Relaxed structures from a DFT study of these cases:
- a Ga vacancy near the interface of amorphous Al2O3 on amorphous InGaZnO4
- a Ga vacancy with added H near the interface of amorphous Al2O3 on amorphous InGaZnO4

They can include metastable forms and reference structures, such as a clean host or a free molecule. Learned potentials proposed many of the starting structures, and made any amorphous part.

A periodic cell (Al52Ga19HIn20O158Zn20), relaxed in r2SCAN:
270
Lattice="11 0 0 0 11 0 0 0 25.6374" pbc="T T T"
Ga 8.361 3.72 0.244
O 7.578 9.463 0.249
O 0.284 9.899 0.268
In 2.593 3.929 0.497
Zn 3.561 0.499 0.646
Zn 6.905 0.223 0.682
O 5.741 7.174 0.776
Ga 5.713 5.272 1.098
O 8.978 5.292 1.132
In 3.582 7.472 1.107
In 9.408 9.058 1.078
O 5.83 3.195 1.202
In 10.941 6.112 1.158
O 1.381 7.688 1.181
O 3.855 5.347 1.364
O 3.084 2.166 1.631
O 9.074 2.633 1.605
Zn 10.978 2.872 1.616
O 3.343 9.793 1.606
O 0.418 0.953 1.752
Zn 1.467 9.612 1.865
O 0.913 4.447 2.207
O 5.822 0.258 2.37
O 8.796 10.569 2.502
Ga 5.786 2.087 2.594
O 9.625 7.52 2.583
O 6.389 5.506 2.918
Zn 8.445 5.775 2.962
Ga 10.372 0.285 3.087
O 4.247 7.663 3.138
Ga 2.82 1.975 3.414
Zn 8.81 2.849 3.48
O 0.396 9.708 3.53
In 4.268 9.841 3.493
O 1.037 6.699 3.797
O 7.13 2.055 3.883
O 4.568 2.639 3.918
Zn 4.952 4.648 3.968
Ga 1.318 4.851 3.981
Ga 10.715 7.969 4.014
In 7.361 10.87 4.146
O 2.906 0.324 4.157
O 9.326 4.496 4.287
In 6.003 7.274 4.31
O 1.646 2.966 4.387
Zn 2.853 7.104 4.357
O 10.085 1.434 4.503
O 6.019 9.334 4.456
O 3.183 5.153 4.597
O 7.882 6.851 5.075
Zn 1.604 10.186 5.052
O 2.95 8.827 5.208
Ga 5.696 2.354 5.512
O 8.729 10.002 5.506
Zn 0.057 2.911 5.623
O 6.119 4.18 5.577
O 10.623 8.091 5.828
O 0.802 4.824 5.91
O 6.49 0.789 5.97
In 8.26 4.943 5.986
O 5.007 6.813 6.155
In 2.741 3.911 6.316
In 9.742 0.488 6.48
In 8.614 8.195 6.649
O 4.126 2.268 6.653
Zn 0.261 6.464 6.733
O 0.794 10.692 6.751
In 3.821 8.257 7.025
O 9.692 2.572 7.05
Zn 2.697 0.808 7.227
O 1.468 2.42 7.172
Zn 5.648 5.344 7.296
O 9.385 6.235 7.412
O 4.079 10.318 7.53
O 1.702 7.575 7.654
In 6.255 10.734 7.729
O 7.398 4.382 7.829
O 6.953 8.729 7.865
Ga 0.752 9.183 7.85
O 3.905 4.489 8.005
O 8.365 0.376 8.116
In 8.034 2.504 8.528
O 10.019 9.006 8.549
Ga 4.375 2.585 8.569
O 6.035 1.775 8.709
In 0.212 2.962 8.752
Zn 8.545 5.449 9.041
O 3.269 1.126 9.219
O 4.059 8.19 9.152
O 5.776 6.014 9.266
O 1.79 9.668 9.368
Ga 3.79 10.075 9.537
O 10.891 1.1 9.617
O 9.451 3.761 9.659
Zn 2.196 7.557 9.692
In 6.169 8.009 9.713
Ga 4.211 5.241 9.756
In 9.291 10.882 9.92
O 1.653 3.823 10.009
O 5.691 10.259 9.951
Zn 1.583 0.441 10.146
Ga 9.91 7.91 10.075
O 8.281 7.028 10.188
O 4.459 3.454 10.305
O 0.383 6.896 10.335
Zn 6.113 1.14 10.616
O 8.041 1.472 10.583
O 2.998 6.113 10.842
Ga 2.903 2.945 11.147
O 9.741 9.38 11.243
In 0.971 5.236 11.463
O 3.312 9.856 11.522
O 2.133 1.42 11.698
In 9.216 2.783 11.705
O 5.801 7.993 11.943
Zn 7.877 6.361 12.032
O 5.128 1.439 12.232
O 0.01 3.572 12.308
O 5.832 6.527 12.315
O 8.343 4.595 12.35
O 3.039 4.141 12.634
Zn 4.729 10.573 12.558
Zn 3.888 6.025 12.73
O 10.114 1.024 12.769
Ga 2.207 9.109 12.839
Ga 0.918 1.256 13.02
Ga 9.768 9.08 13.076
O 8.283 7.933 13.171
O 0.501 8.298 13.244
O 3.26 7.736 13.425
H 2.936 3.708 13.5
Ga 5.895 2.326 13.616
O 7.766 2.274 13.626
O 0.658 5.609 13.556
Ga 6.579 8.396 13.71
O 1.653 10.668 13.759
O 5.997 4.136 13.899
O 6.129 10.199 13.892
Al 7.901 4.138 13.99
Al 0.145 3.99 14.109
O 1.108 2.482 14.325
Al 0.619 7.032 14.546
O 9.589 10.048 14.601
In 9.311 1.193 14.769
O 9.499 3.712 14.811
O 7.599 5.646 14.961
O 4.012 5.739 15.012
O 5.725 7.555 15.143
Al 5.768 5.443 15.19
Al 3.624 7.536 15.211
O 5.341 1.573 15.266
O 3.262 9.355 15.442
Al 6.227 0.024 15.501
O 10.184 7.3 15.525
Al 1.885 10.464 15.499
O 1.955 6.859 15.639
O 3.1 3.435 15.794
O 0.723 4.297 15.965
Al 2.471 5.122 16.005
Al 9.859 9.027 16.049
O 7.821 0.463 16.113
Al 1.461 2.522 16.108
Al 8.591 6.593 16.125
O 2.265 0.946 16.307
O 8.183 8.382 16.299
Al 4.622 2.826 16.408
O 0.531 9.688 16.361
O 10.569 1.912 16.465
O 5.742 4.227 16.601
O 5.645 9.823 16.636
Al 9.821 3.605 16.682
Al 6.492 8.202 16.903
O 9.045 5.195 17.148
Al 4.011 9.408 17.058
O 8.051 2.931 17.199
O 4.074 7.659 17.204
O 6.917 6.448 17.349
Al 7.271 4.539 17.521
Al 7.907 1.258 17.714
O 2.554 5.296 17.785
O 4.321 2.004 17.912
O 1.588 2.617 18.033
O 2.845 10.216 17.968
Al 1.069 9.626 18.104
Al 2.683 1.065 18.193
Al 2.874 6.948 18.345
O 10.353 3.534 18.482
O 1.441 7.956 18.499
O 10.255 9.136 18.546
O 6.492 0.629 18.564
O 6.779 8.583 18.649
O 9.303 0.83 18.728
Al 10.901 1.819 18.654
Al 1.244 4.351 18.654
O 0.888 0.26 18.834
O 0.179 5.749 18.946
Al 7.29 6.902 19.13
Al 9.482 5.072 19.214
O 7.511 4.808 19.284
O 9.027 6.886 19.315
Al 10.778 7.465 19.253
Al 5.151 1.605 19.473
Al 6.375 10.099 19.617
Al 9.446 10.294 19.64
O 3.426 0.976 19.929
O 4.721 9.392 19.899
O 3.535 6.771 19.961
O 1.982 4.238 20.33
O 6.037 6.5 20.34
O 0.475 1.956 20.448
O 5.989 2.955 20.4
O 7.943 10.032 20.476
Al 0.946 0.225 20.735
Al 6.222 4.75 20.764
O 5.761 0.505 20.884
O 9.769 4.716 20.948
Al 4.927 7.854 20.86
O 2.065 9.793 20.854
Al 3.753 10.492 20.917
O 0.156 7.541 20.983
Al 2.994 5.522 21.068
O 10.395 10.434 21.086
Al 1.342 3.033 21.479
Al 6.602 1.858 21.738
O 4.425 4.661 21.688
Al 0.053 5.828 21.781
Al 1.7 8.18 21.796
O 6.205 8.628 21.922
O 1.813 6.268 22.14
O 3.578 8.187 22.085
Al 7.615 9.564 22.154
O 8.272 2.334 22.275
O 7.22 4.884 22.315
Al 8.915 4.201 22.445
O 1.016 0.474 22.541
O 2.727 2.473 22.509
O 0.446 3.98 22.632
O 3.931 10.945 22.724
Al 4.166 3.417 22.926
Al 10.626 10.218 22.871
O 9.105 9.058 22.99
O 7.137 0.076 23.147
O 5.643 2.447 23.12
O 9.815 6.007 23.052
Al 2.508 0.852 23.291
O 0.798 8.862 23.298
Al 6.607 5.757 23.748
Al 4.166 7.912 23.695
Al 5.399 10.789 23.735
Al 8.461 1.342 23.775
O 5.05 6.443 23.782
Al 9.283 7.467 23.791
O 9.971 0.458 24.174
O 9.327 3.701 24.227
Al 0.106 3.917 24.326
O 7.614 7.137 24.292
O 5.297 9.149 24.422
O 4.075 3.477 24.697
O 2.823 8.006 24.817
O 2.153 0.512 24.949
Al 5.734 2.658 25.03
Al 1.053 8.38 25.037
O 6.696 4.57 25.123
O 5.207 0.818 25.206
O 7.514 1.929 25.179
O 1.02 5.113 25.236
O 0.567 2.544 25.339
O 10.282 7.651 25.258
Al 6.543 8.192 25.254
Al 0.437 0.721 25.485

A periodic cell (Al52Ga19HIn20O158Zn20, charge -2), relaxed in r2SCAN:
270
Lattice="11 0 0 0 11 0 0 0 25.6374" pbc="T T T"
Ga 8.366 3.708 0.244
O 7.596 9.461 0.262
O 0.296 9.899 0.274
In 2.59 3.928 0.5
Zn 6.881 0.208 0.68
Zn 3.584 0.494 0.663
O 5.766 7.16 0.781
Ga 5.718 5.259 1.114
O 8.987 5.285 1.111
In 10.95 6.11 1.147
In 3.603 7.475 1.105
In 9.423 9.062 1.107
O 5.835 3.188 1.21
O 1.395 7.683 1.165
O 3.858 5.351 1.347
O 3.08 2.165 1.621
O 9.068 2.631 1.614
Zn 10.971 2.862 1.626
O 3.362 9.769 1.596
O 0.405 0.947 1.762
Zn 1.489 9.602 1.868
O 0.918 4.441 2.177
O 5.778 0.257 2.323
Ga 5.817 2.068 2.603
O 9.64 7.49 2.573
O 8.823 10.532 2.567
O 6.408 5.489 2.924
Zn 8.456 5.735 2.951
Ga 10.401 0.27 3.136
O 4.303 7.653 3.127
Ga 2.847 1.971 3.41
Zn 8.837 2.803 3.511
O 0.417 9.676 3.516
In 4.318 9.838 3.482
O 1.084 6.689 3.738
O 7.157 1.999 3.881
O 4.593 2.625 3.912
Zn 4.997 4.631 4.016
Ga 1.331 4.84 3.954
Ga 10.741 7.927 4.002
O 2.919 0.304 4.118
O 1.637 2.956 4.337
O 9.319 4.483 4.269
Zn 2.899 7.082 4.341
In 6.046 7.27 4.33
In 7.45 10.87 4.262
O 6.091 9.331 4.409
O 10.079 1.402 4.543
O 3.2 5.132 4.569
Zn 1.637 10.143 5.029
O 7.901 6.843 5.13
O 3.002 8.808 5.165
Ga 5.673 2.334 5.553
Zn 0.048 2.87 5.594
O 6.15 4.141 5.592
O 8.77 10.046 5.676
O 10.629 8.042 5.794
O 0.793 4.825 5.856
O 6.471 0.772 5.998
In 8.302 4.917 6.011
O 5.007 6.782 6.14
In 2.718 3.933 6.304
O 4.066 2.283 6.601
In 9.808 0.48 6.738
Zn 0.283 6.45 6.749
In 8.647 8.184 6.736
O 0.843 10.648 6.715
O 9.622 2.623 7.019
In 3.853 8.259 7.018
Zn 2.673 0.791 7.147
O 1.419 2.439 7.107
Zn 5.673 5.374 7.346
O 9.432 6.174 7.426
O 4.062 10.321 7.451
O 1.744 7.548 7.618
Ga 0.759 9.139 7.832
In 6.273 10.729 7.78
O 7.391 4.431 7.85
O 6.926 8.693 7.918
O 3.895 4.498 7.993
O 8.347 0.37 8.292
In 8.001 2.529 8.533
Ga 4.293 2.608 8.543
O 10.032 8.855 8.451
O 5.985 1.888 8.612
In 0.197 3.017 8.713
O 3.2 1.141 9.096
Zn 8.542 5.459 9.073
O 4.065 8.232 9.126
O 10.871 0.996 9.193
O 5.758 6.027 9.33
O 1.756 9.671 9.334
Ga 3.737 10.109 9.484
O 9.46 3.768 9.665
Zn 2.197 7.576 9.699
Ga 4.179 5.247 9.758
In 6.138 8.051 9.823
O 5.595 10.443 9.84
Zn 1.529 0.508 10.013
O 1.602 3.873 9.97
Ga 9.884 7.863 10.042
In 9.317 0.1 10.239
O 4.403 3.437 10.316
O 8.261 6.965 10.255
O 0.391 6.887 10.352
Zn 5.982 1.324 10.533
O 7.912 1.657 10.583
O 3.051 6.195 10.828
Ga 2.829 3.045 11.221
O 9.677 9.317 11.187
O 3.283 9.873 11.447
In 1.048 5.253 11.544
O 2.113 1.432 11.583
In 9.194 2.86 11.697
O 5.829 8.581 11.838
Zn 7.683 6.297 12.106
O 10.128 0.876 12.185
O 5.2 1.305 12.258
Zn 5.094 10.351 12.259
O 0.079 3.412 12.358
O 8.369 4.58 12.451
O 2.74 4.241 12.608
H 4.163 7.998 12.654
Ga 0.816 1.306 12.824
Zn 4.066 5.603 12.775
Ga 2.164 9.234 12.75
Ga 9.724 9.01 13.01
O 5.879 6.271 13.076
O 8.304 7.845 13.223
O 0.539 8.302 13.213
O 3.413 7.837 13.278
O 0.28 5.611 13.505
O 7.931 2.141 13.636
Ga 6.492 8.242 13.591
Ga 6.022 2.092 13.653
O 1.58 10.724 13.689
O 6.088 3.879 14.002
O 6.264 10.114 13.984
Al 0.085 3.934 14.121
Al 7.921 4.05 14.069
O 0.597 2.129 14.44
Al 0.543 7.003 14.485
O 9.642 10.098 14.488
In 9.438 1.199 14.851
O 9.472 3.656 14.934
Al 5.817 5.5 14.886
O 7.642 5.58 15.035
O 4.03 5.698 14.962
Al 3.689 7.504 15.206
O 5.689 7.605 15.247
O 5.447 1.488 15.341
O 1.988 6.805 15.408
O 3.183 9.327 15.398
Al 1.825 10.477 15.419
O 10.19 7.335 15.55
Al 6.323 10.932 15.539
O 3.109 3.334 15.76
O 0.822 4.245 15.796
Al 2.528 5.052 15.888
Al 9.823 9.07 15.956
Al 1.45 2.49 16.101
Al 8.593 6.61 16.148
O 7.922 0.413 16.188
O 2.228 0.911 16.305
O 8.188 8.416 16.303
Al 4.68 2.823 16.366
O 0.47 9.743 16.351
O 5.712 4.271 16.584
O 10.523 1.916 16.677
O 5.613 9.833 16.707
Al 9.713 3.571 16.78
Al 6.484 8.215 16.892
Al 3.957 9.414 17
O 9.071 5.22 17.203
O 3.985 7.661 17.172
O 8.004 2.955 17.269
O 6.962 6.49 17.383
Al 7.203 4.603 17.497
O 2.483 5.308 17.692
Al 7.918 1.266 17.754
O 4.327 2.009 17.894
O 1.601 2.631 18.026
O 2.839 10.213 17.981
Al 1.042 9.652 18.086
Al 2.691 1.071 18.173
Al 2.825 6.936 18.31
O 10.377 3.58 18.526
O 1.406 7.967 18.458
O 6.495 0.644 18.587
Al 10.898 1.828 18.636
O 10.266 9.174 18.626
Al 1.244 4.357 18.653
O 6.778 8.602 18.66
O 0.888 0.274 18.846
O 9.279 0.869 18.825
O 0.204 5.773 19.039
Al 7.298 6.931 19.141
Al 9.477 5.105 19.219
O 7.491 4.845 19.287
Al 10.775 7.504 19.276
O 9.033 6.913 19.353
Al 5.147 1.627 19.455
Al 6.37 10.113 19.607
Al 9.433 10.319 19.687
O 3.427 0.998 19.924
O 3.517 6.77 19.923
O 4.729 9.407 19.938
O 2.019 4.226 20.314
O 5.981 2.98 20.396
O 6.035 6.531 20.357
O 0.484 1.967 20.453
O 7.922 10.024 20.505
Al 0.941 0.239 20.741
Al 6.232 4.774 20.752
O 5.751 0.531 20.898
Al 4.921 7.867 20.867
O 2.072 9.809 20.876
Al 3.756 10.527 20.915
O 9.743 4.728 20.958
O 0.147 7.586 21.008
Al 2.994 5.533 21.05
O 10.384 10.467 21.127
Al 1.361 3.039 21.472
Al 6.591 1.889 21.727
O 4.425 4.686 21.693
Al 0.038 5.846 21.755
Al 1.699 8.191 21.805
O 6.182 8.625 21.984
O 1.799 6.264 22.114
O 3.571 8.153 22.09
Al 7.606 9.553 22.177
O 8.264 2.33 22.28
O 7.22 4.89 22.319
Al 8.912 4.197 22.449
O 2.741 2.479 22.515
O 1.024 0.486 22.558
O 0.448 3.974 22.62
O 3.93 10.94 22.733
Al 4.171 3.438 22.929
Al 10.632 10.227 22.892
O 9.106 9.057 23.005
O 5.649 2.471 23.12
O 9.829 6.016 23.057
O 7.14 0.059 23.173
Al 2.516 0.86 23.306
O 0.807 8.873 23.313
Al 4.183 7.909 23.697
Al 5.402 10.775 23.734
Al 8.451 1.328 23.776
Al 6.614 5.754 23.758
O 5.057 6.436 23.802
Al 9.293 7.469 23.801
O 9.969 0.459 24.188
O 9.33 3.705 24.223
Al 0.111 3.915 24.315
O 7.623 7.133 24.299
O 5.299 9.147 24.454
O 4.077 3.483 24.7
O 2.835 8.005 24.811
O 2.164 0.519 24.964
Al 5.737 2.663 25.032
Al 1.066 8.381 25.044
O 6.7 4.559 25.124
O 5.205 0.824 25.187
O 7.516 1.927 25.179
O 1.028 5.113 25.217
O 0.562 2.544 25.34
O 10.288 7.658 25.266
Al 6.559 8.188 25.268
Al 0.445 0.722 25.502

A periodic cell (Al52Ga19HIn20O158Zn20, charge -2), relaxed in r2SCAN:
270
Lattice="11 0 0 0 11 0 0 0 25.6374" pbc="T T T"
Ga 8.364 3.709 0.243
O 7.59 9.459 0.252
O 0.292 9.896 0.263
In 2.588 3.929 0.497
Zn 6.889 0.209 0.679
Zn 3.572 0.498 0.656
O 5.765 7.162 0.776
Ga 5.718 5.262 1.104
O 8.987 5.282 1.117
In 10.951 6.108 1.146
In 3.604 7.477 1.094
In 9.422 9.064 1.085
O 5.828 3.186 1.203
O 1.396 7.686 1.159
O 3.858 5.353 1.342
O 3.079 2.164 1.621
O 9.072 2.624 1.603
Zn 10.974 2.859 1.615
O 3.365 9.777 1.594
O 0.408 0.943 1.751
Zn 1.491 9.611 1.852
O 0.923 4.433 2.171
O 5.809 0.253 2.345
O 8.821 10.543 2.536
Ga 5.823 2.073 2.598
O 9.641 7.498 2.554
O 6.409 5.488 2.911
Zn 8.456 5.751 2.956
Ga 10.397 0.271 3.121
O 4.309 7.654 3.115
Ga 2.848 1.97 3.409
Zn 8.85 2.815 3.497
O 0.419 9.682 3.501
In 4.308 9.835 3.485
O 1.081 6.681 3.712
O 7.167 2.024 3.869
O 4.596 2.626 3.908
Ga 1.331 4.837 3.949
Zn 4.997 4.634 3.992
Ga 10.751 7.931 3.972
O 2.917 0.307 4.127
In 7.432 10.874 4.212
O 1.645 2.959 4.341
O 9.35 4.487 4.26
Zn 2.897 7.075 4.308
In 6.046 7.271 4.325
O 6.076 9.334 4.426
O 10.095 1.412 4.528
O 3.205 5.132 4.554
Zn 1.623 10.143 5.029
O 7.921 6.835 5.077
O 2.981 8.799 5.136
Ga 5.684 2.351 5.542
Zn 0.066 2.886 5.599
O 6.154 4.158 5.577
O 8.782 10.052 5.606
O 10.648 8.048 5.763
O 0.816 4.842 5.861
O 6.503 0.796 5.971
In 8.326 4.922 5.994
O 5.01 6.784 6.134
In 2.739 3.933 6.295
O 4.094 2.289 6.608
In 9.801 0.495 6.671
Zn 0.311 6.477 6.741
In 8.685 8.194 6.67
O 0.84 10.664 6.715
O 9.651 2.633 7.011
In 3.84 8.268 6.983
Zn 2.696 0.803 7.137
O 1.448 2.446 7.11
Zn 5.675 5.341 7.312
O 9.45 6.199 7.402
O 4.063 10.324 7.411
O 1.741 7.598 7.627
In 6.292 10.75 7.729
O 7.421 4.431 7.825
O 6.958 8.707 7.797
Ga 0.775 9.198 7.876
O 3.9 4.496 7.986
O 8.385 0.382 8.258
In 8.023 2.53 8.528
O 10.042 8.895 8.464
O 6.008 1.902 8.625
Ga 4.311 2.611 8.569
In 0.228 3.021 8.719
Zn 8.588 5.447 9.047
O 3.241 1.12 9.094
O 4.104 8.242 9.09
O 10.947 1.003 9.212
O 5.763 5.996 9.295
O 1.79 9.691 9.38
Ga 3.784 10.117 9.472
In 6.181 8.006 9.627
O 9.477 3.764 9.658
Ga 4.167 5.251 9.744
Zn 2.192 7.616 9.694
O 5.647 10.426 9.753
O 1.599 3.91 9.987
Ga 9.864 7.885 10.038
Zn 1.6 0.555 10.062
In 9.384 0.105 10.207
O 8.25 6.96 10.206
O 4.386 3.459 10.324
O 0.37 6.924 10.366
Zn 6.031 1.248 10.529
O 7.955 1.634 10.572
O 3.051 6.251 10.769
O 9.514 9.308 11.204
Ga 2.826 3.139 11.286
O 3.379 9.835 11.462
O 2.179 1.485 11.634
In 1.001 5.289 11.563
H 7.174 9.158 11.646
In 9.206 2.854 11.704
O 6.296 8.746 11.669
Zn 7.698 6.321 12.091
O 10.184 0.858 12.162
O 5.257 1.276 12.254
O 0.072 3.442 12.358
O 8.368 4.597 12.427
Zn 4.989 10.339 12.411
O 2.734 4.396 12.606
Zn 3.912 5.996 12.723
Ga 0.862 1.24 12.846
Ga 2.275 9.131 12.81
O 5.88 6.408 13.038
Ga 9.741 9.001 13.034
O 0.517 8.299 13.227
O 8.294 7.856 13.257
O 3.368 7.793 13.405
O 0.254 5.621 13.54
Ga 6.021 2.137 13.636
O 7.931 2.155 13.612
Ga 6.461 8.148 13.695
O 1.638 10.677 13.678
O 6.089 3.922 13.963
O 6.164 10.025 13.991
Al 0.08 3.933 14.124
Al 7.919 4.085 14.053
O 0.592 2.113 14.428
Al 0.533 7.01 14.519
O 9.623 10.111 14.5
In 9.422 1.211 14.855
O 9.459 3.656 14.926
Al 5.77 5.499 14.898
O 7.616 5.596 15.028
O 3.996 5.697 14.998
Al 3.607 7.501 15.214
O 5.426 1.484 15.304
O 5.678 7.552 15.322
Al 1.814 10.463 15.427
O 1.924 6.781 15.519
O 3.167 9.329 15.457
Al 6.277 10.914 15.534
O 10.16 7.346 15.565
O 3.087 3.318 15.764
O 0.795 4.217 15.818
Al 2.511 5.04 15.909
Al 9.796 9.075 15.973
Al 1.433 2.473 16.106
O 7.879 0.412 16.164
Al 8.571 6.612 16.158
O 2.211 0.898 16.311
O 8.155 8.421 16.315
Al 4.659 2.809 16.362
O 0.451 9.74 16.356
O 5.708 4.246 16.572
O 10.509 1.905 16.671
O 5.596 9.823 16.724
Al 9.718 3.574 16.773
Al 6.457 8.194 16.924
Al 3.942 9.397 17.046
O 9.061 5.213 17.199
O 3.972 7.652 17.214
O 8.002 2.945 17.262
O 6.959 6.472 17.405
Al 7.196 4.587 17.497
Al 7.898 1.255 17.741
O 2.481 5.274 17.72
O 4.318 1.989 17.888
O 1.585 2.611 18.035
O 2.819 10.21 18.011
Al 1.025 9.64 18.091
Al 2.676 1.06 18.178
Al 2.802 6.915 18.319
O 10.365 3.568 18.525
O 1.389 7.957 18.472
O 6.483 0.633 18.589
Al 10.88 1.815 18.637
O 10.243 9.158 18.621
Al 1.232 4.338 18.665
O 6.765 8.585 18.683
O 9.261 0.855 18.811
O 0.859 0.259 18.854
O 0.195 5.758 19.052
Al 9.466 5.088 19.223
Al 7.29 6.913 19.156
O 7.484 4.822 19.293
Al 10.761 7.49 19.28
O 9.023 6.895 19.366
Al 5.134 1.615 19.455
Al 6.359 10.104 19.616
Al 9.421 10.31 19.683
O 3.414 0.996 19.93
O 3.501 6.758 19.933
O 4.713 9.399 19.933
O 2.009 4.21 20.324
O 5.967 2.964 20.399
O 6.021 6.51 20.36
O 0.466 1.958 20.456
O 7.913 10.023 20.508
Al 0.925 0.23 20.741
Al 6.22 4.757 20.753
O 5.738 0.517 20.899
Al 4.905 7.854 20.857
O 2.058 9.804 20.881
Al 3.742 10.518 20.914
O 9.734 4.71 20.961
O 0.134 7.576 21.012
Al 2.983 5.519 21.057
O 10.37 10.457 21.126
Al 1.349 3.024 21.476
Al 6.582 1.873 21.727
O 4.416 4.672 21.698
Al 0.031 5.833 21.752
Al 1.689 8.181 21.802
O 6.174 8.613 21.972
O 1.789 6.256 22.118
O 3.562 8.15 22.086
Al 7.595 9.543 22.175
O 8.254 2.321 22.28
O 7.209 4.877 22.319
Al 8.901 4.186 22.449
O 2.73 2.466 22.518
O 1.008 0.48 22.559
O 0.443 3.967 22.62
O 3.92 10.932 22.734
Al 4.162 3.422 22.929
Al 10.62 10.218 22.89
O 9.096 9.05 23.005
O 5.639 2.453 23.122
O 9.821 6.004 23.056
O 7.131 0.054 23.17
Al 2.504 0.848 23.302
O 0.798 8.866 23.309
Al 4.18 7.909 23.688
Al 5.393 10.777 23.736
Al 8.443 1.321 23.775
Al 6.606 5.75 23.753
O 5.051 6.435 23.804
Al 9.289 7.459 23.794
O 9.958 0.451 24.189
O 9.324 3.697 24.222
Al 0.105 3.914 24.313
O 7.619 7.128 24.293
O 5.296 9.145 24.446
O 4.073 3.477 24.699
O 2.833 8.007 24.805
O 2.156 0.512 24.961
Al 5.732 2.657 25.031
Al 1.063 8.376 25.036
O 6.698 4.559 25.122
O 5.201 0.817 25.196
O 7.509 1.922 25.178
O 1.023 5.111 25.215
O 0.56 2.541 25.331
O 10.287 7.65 25.258
Al 6.555 8.185 25.258
Al 0.436 0.719 25.491
